Relaxed structures from a DFT study of Ru substituting for Co at the Σ11 (113)[1-10] symmetric tilt grain boundary in fluorite CoSi2

They can include metastable forms and reference structures, such as a clean host or a free molecule. Learned potentials proposed many of the starting structures, and made any amorphous part.

A slab (Co59RuSi120, net moment 1.2 μB), relaxed in r2SCAN with the first 26 atoms held:
180
Lattice="9.3966 6.233 0 -5.638 6.233 0 0 0 36.9" pbc="T T F"
Si 1.898 6.158 16.86
Si 3.777 12.391 16.86
Si -1.894 6.297 16.988
Si 5.623 6.297 16.988
Co -0.006 2.196 17.152
Co 1.874 8.429 17.152
Si -3.769 4.502 17.34
Si 3.748 4.502 17.34
Si -0.004 4.662 17.339
Si 1.875 10.895 17.339
Co -3.834 6.801 18.39
Co 3.683 6.801 18.39
Co 0.057 6.857 18.439
Co 7.574 6.857 18.439
Si -1.757 2.994 18.504
Si 1.75 2.966 18.503
Si 0.123 9.226 18.504
Si 3.63 9.199 18.503
Si -3.775 4.689 19.567
Si 3.742 4.689 19.567
Si 0.009 4.753 19.599
Si 1.889 10.986 19.599
Si -1.894 6.41 19.857
Si 5.624 6.41 19.857
Si 0.006 0.122 19.954
Si 1.886 6.355 19.954
Si -0.009 3.328 6.494
Si 1.896 9.431 6.479
Ru 7.538 5.604 6.646
Co 0.041 5.589 6.84
Si 0.091 7.87 7.245
Si 7.605 7.987 7.221
Si 1.746 1.735 7.259
Si 3.642 7.906 7.265
Si -1.801 6.125 7.97
Si 1.915 6.196 7.979
Si 5.747 6.165 7.988
Si 3.766 12.453 7.99
Co -1.92 8.362 8.255
Co 5.602 8.387 8.259
Co -0.02 2.229 8.585
Co 1.865 8.448 8.597
Si -3.782 4.403 8.688
Si 3.732 4.372 8.71
Si 1.907 10.703 8.732
Si 0.022 4.474 8.778
Si -1.964 2.727 9.601
Si 1.919 2.725 9.629
Si -0.084 8.955 9.582
Si 3.802 8.976 9.615
Co -1.922 5.005 9.916
Co 5.598 5.004 9.886
Co 3.786 11.242 9.942
Co 1.913 4.992 9.959
Si -1.897 7.276 10.337
Si 5.626 7.28 10.341
Si -0.01 1.01 10.451
Si 1.876 7.22 10.457
Si -0.018 5.572 11.126
Si 7.497 5.571 11.109
Si -3.758 5.571 11.173
Si 3.77 5.568 11.174
Co 1.898 1.589 11.622
Co -0.035 7.822 11.596
Co 3.778 7.827 11.61
Co 7.478 7.817 11.607
Si 5.622 3.878 11.947
Si -1.897 3.873 11.96
Si 1.89 3.874 11.972
Si 3.768 10.114 11.963
Si -0.013 2.159 12.797
Si -1.881 8.397 12.832
Si 1.866 8.396 12.791
Si 5.632 8.397 12.833
Co -0.009 4.466 13.113
Co 1.87 10.702 13.106
Co -3.76 4.452 13.177
Co 3.76 4.453 13.177
Si -3.767 6.712 13.623
Si 0 6.716 13.611
Si 3.75 6.714 13.618
Si 7.516 6.716 13.617
Si -1.877 5.025 14.346
Si 1.866 5.026 14.34
Si 5.642 5.025 14.345
Si 3.742 11.259 14.338
Co -0.007 1.047 14.877
Co -1.879 7.261 14.885
Co 1.873 7.282 14.873
Co 5.635 7.261 14.885
Si 3.763 3.315 15.135
Si -0.01 3.356 15.06
Si 5.641 9.548 15.136
Si 1.869 9.591 15.057
Si 1.946 1.595 16.057
Si 3.824 7.828 16.058
Si -0.08 7.851 16.074
Si 7.435 7.85 16.075
Co -1.856 3.929 16.399
Co 1.845 3.879 16.381
Co 5.662 3.93 16.399
Co 3.724 10.113 16.38
Co 1.869 4.016 20.518
Co -1.876 4.078 20.499
Co 5.641 4.078 20.499
Co 3.748 10.249 20.518
Si 1.879 1.738 20.76
Si -0.006 8 20.758
Si 3.758 7.971 20.76
Si 7.512 8 20.758
Si -0.013 3.453 21.746
Si 3.764 3.459 21.745
Si 1.866 9.686 21.746
Si 5.644 9.692 21.745
Co -0.003 1.18 21.95
Co -1.882 7.415 21.93
Co 1.876 7.413 21.95
Co 5.636 7.415 21.931
Si -1.888 5.171 22.521
Si 1.877 5.164 22.509
Si 5.63 5.171 22.52
Si 3.756 11.397 22.509
Si -3.757 6.849 23.204
Si 3.76 6.849 23.203
Si -0.007 6.862 23.221
Si 7.511 6.862 23.221
Co -3.765 4.593 23.724
Co -0.001 4.602 23.704
Co 3.752 4.593 23.724
Co 1.878 10.835 23.704
Si -0.01 2.302 24.013
Si -1.891 8.521 24.03
Si 1.869 8.535 24.013
Si 5.626 8.521 24.03
Si -1.874 4.028 24.89
Si 1.869 4.01 24.887
Si 5.643 4.028 24.89
Si 3.748 10.242 24.887
Co 1.843 1.705 25.225
Co 3.723 7.938 25.224
Co 0.012 7.976 25.238
Co 7.529 7.976 25.238
Si -3.77 5.705 25.711
Si 0.033 5.729 25.675
Si 3.747 5.705 25.711
Si 7.55 5.729 25.675
Si -1.886 7.408 26.418
Si 5.631 7.408 26.418
Si -0.024 1.167 26.505
Si 1.855 7.4 26.505
Co 1.842 5.126 26.947
Co -1.815 5.177 26.904
Co 5.702 5.177 26.904
Co 3.721 11.359 26.946
Si 1.807 2.824 27.176
Si -1.876 2.876 27.232
Si 0.003 9.109 27.232
Si 3.687 9.057 27.176
Si -3.681 4.613 28.013
Si 3.837 4.613 28.013
Si -0.068 4.551 28.166
Si 1.812 10.784 28.166
Co -1.945 8.6 28.337
Co 5.573 8.599 28.337
Co -0.043 2.299 28.575
Co 1.836 8.532 28.575
Si 0.01 0.061 28.933
Si -1.862 6.331 28.939
Si 1.89 6.294 28.934
Si 5.656 6.331 28.938
Co 1.912 3.968 29.229
Co 3.791 10.201 29.229
Si 1.911 1.695 29.65
Si -0.125 8.047 29.569
Si 7.392 8.047 29.569
Si 3.79 7.928 29.65
Co -3.762 5.688 29.964
Co 3.756 5.688 29.964
Si 3.922 3.505 30.415
Si 5.801 9.738 30.415

A slab (Co59RuSi120, net moment 0.6 μB), relaxed in r2SCAN with the first 26 atoms held:
180
Lattice="9.3966 6.233 0 -5.638 6.233 0 0 0 36.9" pbc="T T F"
Si 1.898 6.158 16.86
Si 3.777 12.391 16.86
Si -1.894 6.297 16.988
Si 5.623 6.297 16.988
Co -0.006 2.196 17.152
Co 1.874 8.429 17.152
Si -3.769 4.502 17.34
Si 3.748 4.502 17.34
Si -0.004 4.662 17.339
Si 1.875 10.895 17.339
Co -3.834 6.801 18.39
Co 3.683 6.801 18.39
Co 0.057 6.857 18.439
Co 7.574 6.857 18.439
Si -1.757 2.994 18.504
Si 1.75 2.966 18.503
Si 0.123 9.226 18.504
Si 3.63 9.199 18.503
Si -3.775 4.689 19.567
Si 3.742 4.689 19.567
Si 0.009 4.753 19.599
Si 1.889 10.986 19.599
Si -1.894 6.41 19.857
Si 5.624 6.41 19.857
Si 0.006 0.122 19.954
Si 1.886 6.355 19.954
Si -0.045 3.308 6.503
Si 1.834 9.541 6.502
Co 0.044 5.592 6.836
Co 7.561 5.592 6.836
Si 0.108 7.9 7.226
Si 7.625 7.9 7.226
Si 1.733 1.738 7.258
Si 3.613 7.971 7.258
Si -1.782 6.137 7.972
Si 5.735 6.137 7.972
Si -5.603 6.227 7.971
Si 1.914 6.227 7.971
Co -1.922 8.365 8.243
Co 5.595 8.365 8.242
Co -0.018 2.237 8.615
Co 1.861 8.47 8.614
Si -3.781 4.382 8.699
Si 3.736 4.382 8.699
Si 0.026 4.477 8.771
Si 1.905 10.71 8.771
Si -1.976 2.722 9.588
Si 1.931 2.734 9.624
Si -0.096 8.956 9.588
Si 3.81 8.967 9.623
Co -1.923 5.003 9.905
Co 1.917 5.003 9.946
Co 5.594 5.003 9.905
Co 3.797 11.236 9.946
Si -1.897 7.275 10.334
Si 5.62 7.275 10.334
Si -0.006 0.995 10.457
Si 1.873 7.229 10.457
Si -0.017 5.571 11.12
Si 7.5 5.571 11.12
Si -3.75 5.572 11.176
Si 3.767 5.572 11.176
Co 1.9 1.593 11.616
Co -0.039 7.818 11.598
Co 3.779 7.826 11.616
Co 7.478 7.818 11.598
Si -1.896 3.873 11.955
Si 1.89 3.88 11.967
Si 5.621 3.873 11.955
Si 3.769 10.113 11.966
Si -0.014 2.16 12.794
Si -1.883 8.397 12.834
Si 1.866 8.393 12.794
Si 5.634 8.397 12.834
Co -0.008 4.467 13.11
Co 1.871 10.7 13.11
Co -3.758 4.452 13.177
Co 3.759 4.452 13.177
Si -3.767 6.714 13.621
Si 0 6.715 13.613
Si 3.751 6.714 13.621
Si 7.517 6.715 13.613
Si -1.875 5.024 14.346
Si 1.865 5.026 14.338
Si 5.642 5.024 14.346
Si 3.744 11.259 14.338
Co -0.007 1.048 14.874
Co -1.88 7.261 14.885
Co 1.873 7.281 14.874
Co 5.638 7.261 14.885
Si 3.762 3.315 15.136
Si -0.011 3.357 15.059
Si 5.642 9.548 15.136
Si 1.869 9.59 15.059
Si 1.946 1.595 16.057
Si 3.825 7.828 16.057
Si -0.081 7.85 16.075
Si 7.436 7.85 16.076
Co -1.856 3.929 16.399
Co 1.845 3.88 16.38
Co 5.661 3.929 16.399
Co 3.724 10.113 16.38
Co 1.869 4.016 20.518
Co -1.875 4.079 20.5
Co 5.64 4.078 20.498
Co 3.748 10.248 20.517
Si 1.88 1.738 20.76
Si -0.007 7.999 20.759
Si 3.757 7.971 20.758
Si 7.515 8.001 20.758
Si 3.763 3.461 21.747
Si 1.866 9.685 21.744
Si 5.644 9.692 21.742
Si -0.012 3.456 21.75
Co -1.882 7.416 21.935
Co 1.875 7.412 21.949
Co 5.636 7.415 21.925
Co 0 1.181 21.952
Si -1.883 5.172 22.521
Si 1.876 5.163 22.51
Si 5.627 5.171 22.52
Si 3.757 11.398 22.507
Si 3.76 6.848 23.196
Si -3.757 6.854 23.214
Si -0.007 6.863 23.224
Si 7.512 6.859 23.213
Co -3.763 4.595 23.718
Co 0.003 4.604 23.712
Co 3.749 4.596 23.727
Co 1.875 10.833 23.7
Si -0.003 2.303 24.017
Si -1.888 8.525 24.034
Si 1.866 8.534 24.012
Si 5.626 8.521 24.022
Si -1.876 4.025 24.884
Si 1.873 4.024 24.91
Si 5.64 4.026 24.889
Si 3.749 10.24 24.875
Co 1.852 1.719 25.241
Co 3.721 7.934 25.214
Co 0.011 7.976 25.243
Co 7.529 7.973 25.226
Si -3.766 5.711 25.701
Si 0.04 5.73 25.686
Si 3.738 5.702 25.72
Si 7.548 5.728 25.67
Si -1.879 7.413 26.436
Si 5.631 7.401 26.403
Si -0.026 1.164 26.495
Si 1.86 7.403 26.507
Co -1.819 5.177 26.894
Co 5.696 5.172 26.9
Co 3.727 11.36 26.926
Co 1.844 5.137 26.976
Si 1.825 2.819 27.198
Si -1.871 2.868 27.22
Si 0.005 9.105 27.238
Si 3.699 9.061 27.156
Si -3.684 4.602 27.99
Si 3.852 4.62 28.042
Si 1.823 10.797 28.147
Si -0.108 4.55 28.176
Co 5.579 8.601 28.307
Co -1.919 8.569 28.392
Co -0.06 2.268 28.558
Co 1.865 8.555 28.552
Si 0.013 0.045 28.927
Si -1.872 6.307 28.942
Si 5.691 6.337 28.932
Si 1.913 6.348 28.996
Co 3.798 10.2 29.208
Ru 1.902 3.955 29.347
Si -0.069 8.043 29.563
Si 7.39 8.024 29.558
Si 1.884 1.611 29.701
Si 3.819 7.948 29.673
Co -3.761 5.631 29.963
Co 3.834 5.73 29.993
Si 4.075 3.552 30.434
Si 5.793 9.686 30.412

A slab (Co59RuSi120), relaxed in r2SCAN with the first 26 atoms held:
180
Lattice="9.3966 6.233 0 -5.638 6.233 0 0 0 36.9" pbc="T T F"
Si 1.898 6.158 16.86
Si 3.777 12.391 16.86
Si -1.894 6.297 16.988
Si 5.623 6.297 16.988
Co -0.006 2.196 17.152
Co 1.874 8.429 17.152
Si -3.769 4.502 17.34
Si 3.748 4.502 17.34
Si -0.004 4.662 17.339
Si 1.875 10.895 17.339
Co -3.834 6.801 18.39
Co 3.683 6.801 18.39
Co 0.057 6.857 18.439
Co 7.574 6.857 18.439
Si -1.757 2.994 18.504
Si 1.75 2.966 18.503
Si 0.123 9.226 18.504
Si 3.63 9.199 18.503
Si -3.775 4.689 19.567
Si 3.742 4.689 19.567
Si 0.009 4.753 19.599
Si 1.889 10.986 19.599
Si -1.894 6.41 19.857
Si 5.624 6.41 19.857
Si 0.006 0.122 19.954
Si 1.886 6.355 19.954
Si -0.009 3.328 6.493
Si 1.897 9.43 6.479
Ru 7.54 5.603 6.645
Co 0.042 5.588 6.84
Si 0.093 7.87 7.245
Si 7.605 7.986 7.219
Si 1.748 1.735 7.26
Si 3.642 7.906 7.265
Si -1.799 6.126 7.971
Si 1.916 6.196 7.98
Si 5.748 6.165 7.987
Si 3.767 12.452 7.99
Co -1.919 8.364 8.253
Co 5.602 8.385 8.261
Co -0.019 2.228 8.584
Co 1.866 8.447 8.597
Si -3.782 4.401 8.688
Si 3.732 4.373 8.71
Si 1.908 10.702 8.732
Si 0.022 4.474 8.778
Si -1.963 2.727 9.601
Si 1.92 2.725 9.629
Si -0.083 8.954 9.582
Si 3.802 8.975 9.615
Co -1.922 5.005 9.917
Co 5.598 5.004 9.886
Co 3.786 11.242 9.942
Co 1.913 4.992 9.959
Si -1.897 7.276 10.336
Si 5.626 7.28 10.342
Si -0.01 1.009 10.451
Si 1.876 7.22 10.457
Si -0.018 5.572 11.126
Si 7.497 5.571 11.109
Si -3.757 5.571 11.173
Si 3.77 5.568 11.175
Co 1.898 1.589 11.622
Co -0.035 7.822 11.596
Co 3.779 7.827 11.611
Co 7.479 7.817 11.607
Si 5.622 3.878 11.947
Si -1.897 3.873 11.96
Si 1.89 3.874 11.973
Si 3.768 10.114 11.963
Si -0.013 2.159 12.797
Si -1.881 8.397 12.832
Si 1.866 8.395 12.791
Si 5.632 8.397 12.834
Co -0.009 4.466 13.113
Co 1.87 10.702 13.106
Co -3.76 4.452 13.177
Co 3.76 4.452 13.177
Si -3.767 6.712 13.623
Si 0 6.716 13.611
Si 3.75 6.714 13.618
Si 7.516 6.716 13.616
Si -1.877 5.025 14.346
Si 1.866 5.026 14.34
Si 5.642 5.025 14.345
Si 3.742 11.259 14.338
Co -0.007 1.047 14.877
Co -1.879 7.261 14.885
Co 1.873 7.282 14.873
Co 5.635 7.261 14.885
Si 3.763 3.314 15.135
Si -0.01 3.356 15.06
Si 5.641 9.548 15.136
Si 1.869 9.591 15.057
Si 1.946 1.595 16.057
Si 3.824 7.828 16.058
Si -0.081 7.851 16.074
Si 7.435 7.85 16.075
Co -1.856 3.929 16.399
Co 1.845 3.879 16.381
Co 5.662 3.93 16.399
Co 3.724 10.113 16.38
Co 1.869 4.016 20.518
Co -1.876 4.078 20.499
Co 5.641 4.078 20.499
Co 3.748 10.249 20.517
Si 1.878 1.738 20.76
Si -0.006 8 20.758
Si 3.758 7.971 20.759
Si 7.512 8 20.758
Si -0.013 3.453 21.746
Si 3.764 3.459 21.745
Si 1.867 9.686 21.745
Si 5.644 9.693 21.745
Co -0.004 1.18 21.95
Co -1.882 7.415 21.93
Co 1.876 7.413 21.95
Co 5.636 7.415 21.93
Si -1.888 5.171 22.521
Si 1.877 5.164 22.51
Si 5.63 5.171 22.52
Si 3.756 11.397 22.509
Si -3.758 6.849 23.204
Si 3.76 6.849 23.204
Si -0.007 6.862 23.221
Si 7.511 6.862 23.221
Co -3.765 4.594 23.724
Co -0.002 4.602 23.704
Co 3.753 4.594 23.724
Co 1.878 10.835 23.703
Si -0.01 2.302 24.013
Si -1.891 8.522 24.03
Si 1.869 8.535 24.013
Si 5.626 8.521 24.03
Si -1.874 4.028 24.89
Si 1.869 4.01 24.887
Si 5.643 4.028 24.89
Si 3.748 10.243 24.886
Co 1.843 1.705 25.225
Co 3.723 7.938 25.225
Co 0.012 7.976 25.238
Co 7.529 7.976 25.238
Si -3.77 5.705 25.712
Si 0.033 5.728 25.675
Si 3.747 5.705 25.712
Si 7.55 5.729 25.675
Si -1.886 7.408 26.418
Si 5.631 7.407 26.418
Si -0.025 1.166 26.505
Si 1.855 7.399 26.504
Co 1.842 5.126 26.945
Co -1.815 5.177 26.905
Co 5.702 5.177 26.905
Co 3.721 11.359 26.945
Si 1.808 2.824 27.177
Si -1.876 2.875 27.232
Si 0.004 9.108 27.232
Si 3.687 9.057 27.177
Si -3.681 4.614 28.015
Si 3.836 4.614 28.015
Si -0.068 4.55 28.167
Si 1.812 10.783 28.167
Co -1.944 8.599 28.337
Co 5.573 8.599 28.337
Co -0.043 2.297 28.575
Co 1.836 8.53 28.575
Si 0.012 0.059 28.933
Si -1.862 6.332 28.94
Si 1.891 6.292 28.933
Si 5.655 6.332 28.939
Co 1.912 3.968 29.232
Co 3.792 10.201 29.231
Si -0.124 8.045 29.568
Si 7.393 8.045 29.568
Si 1.912 1.696 29.654
Si 3.791 7.929 29.654
Co -3.76 5.688 29.97
Co 3.757 5.688 29.97
Si 3.923 3.504 30.416
Si 5.802 9.737 30.416

A slab (Co59RuSi120), relaxed in r2SCAN with the first 26 atoms held:
180
Lattice="9.3966 6.233 0 -5.638 6.233 0 0 0 36.9" pbc="T T F"
Si 1.898 6.158 16.86
Si 3.777 12.391 16.86
Si -1.894 6.297 16.988
Si 5.623 6.297 16.988
Co -0.006 2.196 17.152
Co 1.874 8.429 17.152
Si -3.769 4.502 17.34
Si 3.748 4.502 17.34
Si -0.004 4.662 17.339
Si 1.875 10.895 17.339
Co -3.834 6.801 18.39
Co 3.683 6.801 18.39
Co 0.057 6.857 18.439
Co 7.574 6.857 18.439
Si -1.757 2.994 18.504
Si 1.75 2.966 18.503
Si 0.123 9.226 18.504
Si 3.63 9.199 18.503
Si -3.775 4.689 19.567
Si 3.742 4.689 19.567
Si 0.009 4.753 19.599
Si 1.889 10.986 19.599
Si -1.894 6.41 19.857
Si 5.624 6.41 19.857
Si 0.006 0.122 19.954
Si 1.886 6.355 19.954
Si -0.148 3.719 6.538
Si 1.85 9.942 6.492
Co -0.167 6.064 6.94
Co 7.297 6.094 6.852
Si 0.236 8.32 7.14
Si 1.464 1.969 7.203
Si -1.801 2.103 7.184
Si 3.46 8.21 7.245
Si -0.101 0.326 7.916
Si -2.154 5.863 7.862
Si 5.371 6.006 7.933
Si 1.867 6.546 7.926
Ru -1.942 8.204 8.079
Co 5.537 8.237 8.199
Si -3.759 4.32 8.632
Si 1.9 11.148 8.643
Co -0.169 2.651 8.748
Si 3.766 4.385 8.672
Si 0.082 4.848 8.718
Co 1.81 8.961 8.75
Si 1.932 2.814 9.585
Si 3.879 8.98 9.618
Si -2.164 2.627 9.65
Si -0.211 8.892 9.656
Co 1.985 5.161 9.842
Co 3.822 11.316 9.803
Co -1.823 4.835 9.96
Co 5.704 4.882 9.962
Si -1.918 7.157 10.308
Si 5.603 7.17 10.34
Si -0.018 1.079 10.411
Si 1.859 7.368 10.419
Si -3.725 5.563 11.122
Si 0.039 5.576 11.138
Si 7.567 5.562 11.143
Si 3.814 5.568 11.161
Co 1.898 1.616 11.556
Co -0.082 7.783 11.623
Co 3.788 7.847 11.589
Co 7.459 7.774 11.634
Si 1.914 3.924 11.909
Si 3.79 10.155 11.919
Si -1.893 3.828 12.019
Si 5.617 3.835 12.011
Si -0.013 2.14 12.795
Si -1.908 8.405 12.833
Si 1.86 8.373 12.796
Si 5.623 8.404 12.844
Co 0.019 4.443 13.101
Co 1.894 10.677 13.106
Co -3.761 4.476 13.156
Co 3.754 4.469 13.169
Si -3.764 6.732 13.591
Si -0.003 6.697 13.628
Si 3.752 6.728 13.611
Si 7.519 6.695 13.638
Si -1.868 5.025 14.342
Si 1.873 5.026 14.342
Si 5.648 5.023 14.348
Si 3.754 11.258 14.341
Co -0.002 1.044 14.873
Co -1.883 7.264 14.882
Co 1.869 7.278 14.873
Co 5.638 7.265 14.886
Si 3.759 3.32 15.132
Si -0.007 3.352 15.059
Si 1.873 9.585 15.062
Si 5.639 9.558 15.127
Si 1.947 1.594 16.06
Si 3.825 7.829 16.059
Si -0.085 7.852 16.079
Si 7.437 7.851 16.079
Co -1.856 3.931 16.393
Co 1.845 3.879 16.384
Co 5.661 3.929 16.396
Co 3.726 10.112 16.382
Co 1.869 4.015 20.517
Co -1.877 4.079 20.498
Co 5.641 4.078 20.498
Co 3.748 10.248 20.517
Si 1.878 1.737 20.759
Si -0.006 7.999 20.758
Si 3.758 7.97 20.759
Si 7.511 8 20.758
Si -0.013 3.453 21.745
Si 3.764 3.459 21.744
Si 1.866 9.686 21.745
Si 5.644 9.693 21.744
Co -1.882 7.415 21.93
Co 1.876 7.414 21.95
Co 5.636 7.415 21.93
Co -0.004 1.18 21.95
Si -1.888 5.171 22.52
Si 1.876 5.164 22.509
Si 5.629 5.171 22.52
Si 3.756 11.397 22.509
Si -3.758 6.849 23.203
Si 3.76 6.849 23.203
Si -0.007 6.862 23.22
Si 7.51 6.862 23.22
Co -3.765 4.594 23.723
Co -0.002 4.602 23.703
Co 3.752 4.594 23.723
Co 1.877 10.835 23.703
Si -0.01 2.302 24.013
Si -1.892 8.522 24.029
Si 1.869 8.535 24.013
Si 5.626 8.522 24.029
Si -1.875 4.028 24.89
Si 1.868 4.009 24.886
Si 5.643 4.028 24.89
Si 3.748 10.242 24.886
Co 1.843 1.705 25.224
Co 3.723 7.938 25.224
Co 0.011 7.976 25.238
Co 7.528 7.976 25.238
Si -3.77 5.705 25.711
Si 0.032 5.729 25.675
Si 3.747 5.705 25.711
Si 7.55 5.728 25.675
Si -1.887 7.408 26.418
Si 5.631 7.408 26.418
Si -0.025 1.167 26.504
Si 1.855 7.4 26.504
Co 1.842 5.126 26.944
Co -1.815 5.177 26.904
Co 5.702 5.177 26.905
Co 3.721 11.359 26.944
Si 1.806 2.824 27.176
Si -1.876 2.875 27.232
Si 0.004 9.108 27.232
Si 3.686 9.057 27.176
Si -3.681 4.614 28.014
Si 3.836 4.614 28.015
Si -0.068 4.55 28.166
Si 1.812 10.783 28.166
Co -1.945 8.6 28.336
Co 5.572 8.6 28.336
Co -0.044 2.297 28.575
Co 1.836 8.53 28.575
Si 0.014 0.06 28.931
Si -1.862 6.333 28.938
Si 1.893 6.293 28.931
Si 5.655 6.333 28.938
Co 1.911 3.97 29.229
Co 3.791 10.203 29.229
Si -0.125 8.047 29.568
Si 7.392 8.047 29.568
Si 1.912 1.698 29.657
Si 3.792 7.931 29.657
Co -3.76 5.688 29.968
Co 3.758 5.688 29.968
Si 3.92 3.503 30.416
Si 5.799 9.736 30.416
